Relaxed surfaces of Hf2Co21B6 (Fm-3m)

Miller indices refer to the conventional cell with roughly a = 10.6 Å. A slab's termination, or an adsorbate's site, needn't be the most stable one. Unless it was free, the lattice is the bulk crystal's, which may come from another functional.

A (111) slab (12 B, 42 Co and 4 Hf atoms, net moment 45.9 μB), relaxed in RPBE with the first 29 atoms held:
58
Lattice="7.5244 0 0 -3.7622 6.5164 0 0 0 26.319" pbc="T T F"
Co 2.514 0.007 6.349
Co 5.011 0.007 6.349
Co 1.263 2.173 6.349
Co 6.262 2.173 6.349
Co 2.511 4.336 6.349
Co 5.013 4.336 6.349
Co 0 0 6.37
Co 3.762 2.172 6.971
Hf 0 4.344 7.61
B 2.063 1.191 7.962
B 5.461 1.191 7.962
B 3.762 4.134 7.962
Co 0 1.477 8.358
Co -2.483 5.778 8.358
Co 2.483 5.778 8.358
Co 3.762 0.195 8.587
Co 2.05 3.161 8.587
Co 5.475 3.161 8.587
Co 2.045 1.181 10.023
Co 5.48 1.181 10.023
Co 3.762 4.155 10.023
Co 0 2.875 10.316
Co -1.272 5.079 10.316
Co 1.272 5.079 10.316
B 3.762 0.205 10.713
B 2.059 3.156 10.713
B 5.466 3.156 10.713
Hf 0 0 10.858
Co 3.762 2.172 11.425
Co 2.49 0.029 12.392
Co 5.034 0.029 12.392
Co 1.271 2.142 12.392
Co 6.254 2.142 12.392
Co 0 4.344 12.397
Co 2.542 4.345 12.392
Co 4.982 4.345 12.392
Co 0 0 13.358
Hf 3.762 2.172 13.922
B 0 1.966 14.078
B -2.059 5.533 14.078
B 2.059 5.533 14.078
Co -1.273 3.609 14.506
Co 1.273 3.609 14.506
Co 0 5.814 14.506
Co 1.725 0.996 14.748
Co 5.8 0.996 14.748
Co 3.762 4.525 14.748
Co 0 1.996 16.184
Co -2.034 5.519 16.184
Co 2.034 5.519 16.184
Co 3.762 0.71 16.443
Co 2.496 2.903 16.443
Co 5.029 2.903 16.443
B 1.686 0.973 16.78
B 5.839 0.973 16.78
B 3.762 4.57 16.78
Hf 0 4.344 16.953
Co 0 0 17.519

A (111) slab (12 B, 42 Co and 4 Hf atoms, net moment 45.9 μB), relaxed in RPBE with the first 29 atoms held:
58
Lattice="7.5244 0 0 -3.7622 6.5164 0 0 0 26.319" pbc="T T F"
Co 0 0 6.301
Hf 0 4.344 6.866
B 1.688 0.974 7.04
B 5.837 0.974 7.04
B 3.762 4.568 7.04
Co 3.762 0.71 7.375
Co 2.496 2.903 7.375
Co 5.029 2.903 7.375
Co 0 1.996 7.635
Co -2.034 5.518 7.635
Co 2.034 5.518 7.635
Co 1.724 0.996 9.069
Co 5.8 0.996 9.069
Co 3.762 4.525 9.069
Co -1.272 3.61 9.313
Co 1.272 3.61 9.313
Co 0 5.813 9.313
B 0 1.967 9.744
B -2.059 5.533 9.744
B 2.059 5.533 9.744
Hf 3.762 2.172 9.889
Co 0 0 10.457
Co 2.49 0.032 11.425
Co 5.035 0.032 11.425
Co 1.272 2.14 11.425
Co 6.252 2.14 11.425
Co 0 4.344 11.425
Co 2.545 4.344 11.425
Co 4.98 4.344 11.425
Co 3.762 2.172 12.385
Hf 0 0 12.95
B 3.762 0.212 13.109
B 2.065 3.152 13.109
B 5.46 3.152 13.109
Co 0 2.893 13.507
Co -1.257 5.07 13.507
Co 1.257 5.07 13.507
Co 2.054 1.186 13.79
Co 5.471 1.186 13.79
Co 3.762 4.145 13.79
Co 3.762 0.192 15.232
Co 2.048 3.162 15.232
Co 5.477 3.162 15.232
Co 0 1.477 15.454
Co -2.483 5.778 15.454
Co 2.483 5.778 15.454
B 2.062 1.19 15.853
B 5.463 1.19 15.853
B 3.762 4.136 15.853
Hf 0 4.344 16.214
Co 3.762 2.172 16.843
Co 0 0 17.44
Co 2.512 0.008 17.466
Co 5.012 0.008 17.466
Co 1.263 2.172 17.466
Co 6.261 2.172 17.466
Co 2.513 4.337 17.466
Co 5.011 4.337 17.466

A (111) slab with C added as an adsorbate (12 B, 1 C, 42 Co and 4 Hf atoms, net moment 45.9 μB), relaxed in RPBE with the first 29 atoms held:
59
Lattice="7.5244 0 0 -3.7622 6.5164 0 0 0 26.319" pbc="T T F"
Co 2.514 0.007 6.349
Co 5.011 0.007 6.349
Co 1.263 2.173 6.349
Co 6.262 2.173 6.349
Co 2.511 4.336 6.349
Co 5.013 4.336 6.349
Co 0 0 6.37
Co 3.762 2.172 6.971
Hf 0 4.344 7.61
B 2.063 1.191 7.962
B 5.461 1.191 7.962
B 3.762 4.134 7.962
Co 0 1.477 8.358
Co -2.483 5.778 8.358
Co 2.483 5.778 8.358
Co 3.762 0.195 8.587
Co 2.05 3.161 8.587
Co 5.475 3.161 8.587
Co 2.045 1.181 10.023
Co 5.48 1.181 10.023
Co 3.762 4.155 10.023
Co 0 2.875 10.316
Co -1.272 5.079 10.316
Co 1.272 5.079 10.316
B 3.762 0.205 10.713
B 2.059 3.156 10.713
B 5.466 3.156 10.713
Hf 0 0 10.858
Co 3.762 2.172 11.425
Co 2.494 0.036 12.379
Co 5.031 0.023 12.396
Co 1.268 2.145 12.387
Co 6.248 2.131 12.397
Co -0.017 4.333 12.394
Co 2.535 4.346 12.407
Co 4.975 4.34 12.393
Co 3.759 6.506 13.361
Hf 3.779 2.19 13.93
B -2.046 5.531 14.041
B -0.017 1.961 14.077
B 2.074 5.532 14.115
Co -1.273 3.596 14.511
Co 1.263 3.619 14.509
Co 0.02 5.809 14.495
Co 1.727 1.018 14.691
Co 5.799 0.97 14.769
Co 3.768 4.538 14.791
Co -1.919 5.59 16.098
Co -0.005 1.956 16.183
Co 2.016 5.49 16.243
Co 3.797 0.719 16.421
Co 2.446 2.862 16.41
Co 5.055 2.873 16.545
B 1.677 1.003 16.71
B 5.913 0.909 16.812
B 3.639 4.443 16.941
Hf -0.094 4.279 17.074
Co -3.621 6.39 17.54
C -2.465 4.519 17.576

A (111) slab with C added as an adsorbate (12 B, 1 C, 42 Co and 4 Hf atoms, net moment 43.8 μB), relaxed in RPBE with the first 29 atoms held:
59
Lattice="7.5244 0 0 -3.7622 6.5164 0 0 0 26.319" pbc="T T F"
Co 0 0 6.301
Hf 0 4.344 6.866
B 1.688 0.974 7.04
B 5.837 0.974 7.04
B 3.762 4.568 7.04
Co 3.762 0.71 7.375
Co 2.496 2.903 7.375
Co 5.029 2.903 7.375
Co 0 1.996 7.635
Co -2.034 5.518 7.635
Co 2.034 5.518 7.635
Co 1.724 0.996 9.069
Co 5.8 0.996 9.069
Co 3.762 4.525 9.069
Co -1.272 3.61 9.313
Co 1.272 3.61 9.313
Co 0 5.813 9.313
B 0 1.967 9.744
B -2.059 5.533 9.744
B 2.059 5.533 9.744
Hf 3.762 2.172 9.889
Co 0 0 10.457
Co 2.49 0.032 11.425
Co 5.035 0.032 11.425
Co 1.272 2.14 11.425
Co 6.252 2.14 11.425
Co 0 4.344 11.425
Co 2.545 4.344 11.425
Co 4.98 4.344 11.425
Co 3.762 2.174 12.388
Hf 0 0.002 12.949
B 3.762 0.208 13.108
B 2.065 3.153 13.109
B 5.459 3.153 13.109
Co 0 2.882 13.518
Co -1.261 5.07 13.511
Co 1.261 5.07 13.511
Co 2.05 1.184 13.789
Co 5.474 1.184 13.789
Co 3.762 4.153 13.789
Co 3.762 0.187 15.221
Co 2.059 3.159 15.229
Co 5.466 3.159 15.229
Co 0 1.464 15.453
Co -2.482 5.795 15.452
Co 2.482 5.795 15.452
B 2.075 1.198 15.86
B 5.449 1.198 15.86
B 3.762 4.153 15.852
Hf 0 4.326 16.186
Co 3.762 2.175 16.853
Co 1.322 2.193 17.496
Co 6.202 2.193 17.496
Co 2.512 4.321 17.45
Co 5.013 4.321 17.45
Co 3.762 6.444 17.504
Co -1.211 6.482 17.462
Co 1.211 6.482 17.462
C 0 1.425 18.43

A (111) slab with C added as an adsorbate (12 B, 1 C, 42 Co and 4 Hf atoms, net moment 43.7 μB), relaxed in RPBE with the first 29 atoms held:
59
Lattice="7.5244 0 0 -3.7622 6.5164 0 0 0 26.319" pbc="T T F"
Co 0 0 6.301
Hf 0 4.344 6.866
B 1.688 0.974 7.04
B 5.837 0.974 7.04
B 3.762 4.568 7.04
Co 3.762 0.71 7.375
Co 2.496 2.903 7.375
Co 5.029 2.903 7.375
Co 0 1.996 7.635
Co -2.034 5.518 7.635
Co 2.034 5.518 7.635
Co 1.724 0.996 9.069
Co 5.8 0.996 9.069
Co 3.762 4.525 9.069
Co -1.272 3.61 9.313
Co 1.272 3.61 9.313
Co 0 5.813 9.313
B 0 1.967 9.744
B -2.059 5.533 9.744
B 2.059 5.533 9.744
Hf 3.762 2.172 9.889
Co 0 0 10.457
Co 2.49 0.032 11.425
Co 5.035 0.032 11.425
Co 1.272 2.14 11.425
Co 6.252 2.14 11.425
Co 0 4.344 11.425
Co 2.545 4.344 11.425
Co 4.98 4.344 11.425
Co 3.764 2.173 12.386
Hf 0 0 12.949
B 3.764 0.212 13.114
B 2.065 3.153 13.114
B 5.46 3.152 13.103
Co 0 2.891 13.506
Co -1.258 5.071 13.506
Co 1.253 5.068 13.508
Co 2.055 1.186 13.791
Co 5.472 1.183 13.792
Co 3.76 4.147 13.792
Co 3.769 0.189 15.237
Co 2.048 3.17 15.237
Co 5.468 3.157 15.21
Co 0.014 1.474 15.45
Co -2.478 5.792 15.45
Co 2.474 5.773 15.459
B 2.089 1.206 15.851
B 5.482 1.185 15.865
B 3.767 4.155 15.865
Hf -0.026 4.329 16.205
Co 3.789 2.188 16.857
Co 1.234 2.156 17.445
Co -1.278 6.507 17.445
Co 3.741 6.504 17.418
Co 6.27 2.126 17.513
Co 2.452 4.344 17.485
Co 4.976 4.367 17.513
Co 1.226 6.468 17.485
C 4.767 2.753 18.271

A (111) slab with O added as an adsorbate (12 B, 42 Co, 4 Hf and 1 O atoms, net moment 46.5 μB), relaxed in RPBE with the first 29 atoms held:
59
Lattice="7.5244 0 0 -3.7622 6.5164 0 0 0 26.319" pbc="T T F"
Co 0 0 6.301
Hf 0 4.344 6.866
B 1.688 0.974 7.04
B 5.837 0.974 7.04
B 3.762 4.568 7.04
Co 3.762 0.71 7.375
Co 2.496 2.903 7.375
Co 5.029 2.903 7.375
Co 0 1.996 7.635
Co -2.034 5.518 7.635
Co 2.034 5.518 7.635
Co 1.724 0.996 9.069
Co 5.8 0.996 9.069
Co 3.762 4.525 9.069
Co -1.272 3.61 9.313
Co 1.272 3.61 9.313
Co 0 5.813 9.313
B 0 1.967 9.744
B -2.059 5.533 9.744
B 2.059 5.533 9.744
Hf 3.762 2.172 9.889
Co 0 0 10.457
Co 2.49 0.032 11.425
Co 5.035 0.032 11.425
Co 1.272 2.14 11.425
Co 6.252 2.14 11.425
Co 0 4.344 11.425
Co 2.545 4.344 11.425
Co 4.98 4.344 11.425
Co 3.76 2.171 12.384
Hf 0.004 0.002 12.953
B 3.761 0.209 13.11
B 2.062 3.153 13.11
B 5.461 3.153 13.103
Co 0 2.893 13.508
Co -1.257 5.07 13.508
Co 1.255 5.069 13.505
Co 2.056 1.187 13.792
Co 5.468 1.183 13.784
Co 3.759 4.143 13.784
Co 3.763 0.184 15.236
Co 2.041 3.167 15.236
Co 5.467 3.157 15.21
Co 2.486 5.779 15.441
Co -0.001 1.486 15.473
Co -2.475 5.773 15.473
B 2.066 1.193 15.843
B 5.469 1.185 15.835
B 3.761 4.144 15.835
Hf -0.013 4.337 16.287
Co 3.779 2.182 16.831
Co 0.016 0.009 17.436
Co 5.046 0.018 17.448
Co 2.539 4.361 17.448
Co 2.532 0.077 17.476
Co 6.244 2.135 17.499
Co 1.333 2.155 17.476
Co 4.971 4.34 17.499
O -0.823 3.869 18.162

A (111) slab with O added as an adsorbate (12 B, 42 Co, 4 Hf and 1 O atoms, net moment 46.7 μB), relaxed in RPBE with the first 29 atoms held:
59
Lattice="7.5244 0 0 -3.7622 6.5164 0 0 0 26.319" pbc="T T F"
Co 0 0 6.301
Hf 0 4.344 6.866
B 1.688 0.974 7.04
B 5.837 0.974 7.04
B 3.762 4.568 7.04
Co 3.762 0.71 7.375
Co 2.496 2.903 7.375
Co 5.029 2.903 7.375
Co 0 1.996 7.635
Co -2.034 5.518 7.635
Co 2.034 5.518 7.635
Co 1.724 0.996 9.069
Co 5.8 0.996 9.069
Co 3.762 4.525 9.069
Co -1.272 3.61 9.313
Co 1.272 3.61 9.313
Co 0 5.813 9.313
B 0 1.967 9.744
B -2.059 5.533 9.744
B 2.059 5.533 9.744
Hf 3.762 2.172 9.889
Co 0 0 10.457
Co 2.49 0.032 11.425
Co 5.035 0.032 11.425
Co 1.272 2.14 11.425
Co 6.252 2.14 11.425
Co 0 4.344 11.425
Co 2.545 4.344 11.425
Co 4.98 4.344 11.425
Co 3.765 2.174 12.389
Hf 7.524 0 12.949
B 3.763 0.212 13.11
B 2.065 3.153 13.11
B 5.464 3.154 13.107
Co 0.002 2.889 13.514
Co -1.259 5.073 13.514
Co 1.263 5.073 13.515
Co 2.05 1.184 13.782
Co 5.476 1.184 13.792
Co 3.763 4.15 13.792
Co 3.76 0.204 15.229
Co 2.057 3.154 15.229
Co 5.475 3.161 15.219
Co -0.011 1.459 15.458
Co -2.504 5.777 15.458
Co 2.491 5.782 15.46
B 2.048 1.182 15.84
B 5.445 1.189 15.875
B 3.752 4.12 15.875
Hf 0.009 4.349 16.168
Co 3.759 2.17 16.844
Co -1.239 2.235 17.447
Co -2.446 4.326 17.447
Co 0.006 0.003 17.549
Co 2.512 0.022 17.45
Co 4.963 0.029 17.508
Co 1.275 2.165 17.45
Co 2.506 4.283 17.508
O 2.433 5.749 18.651
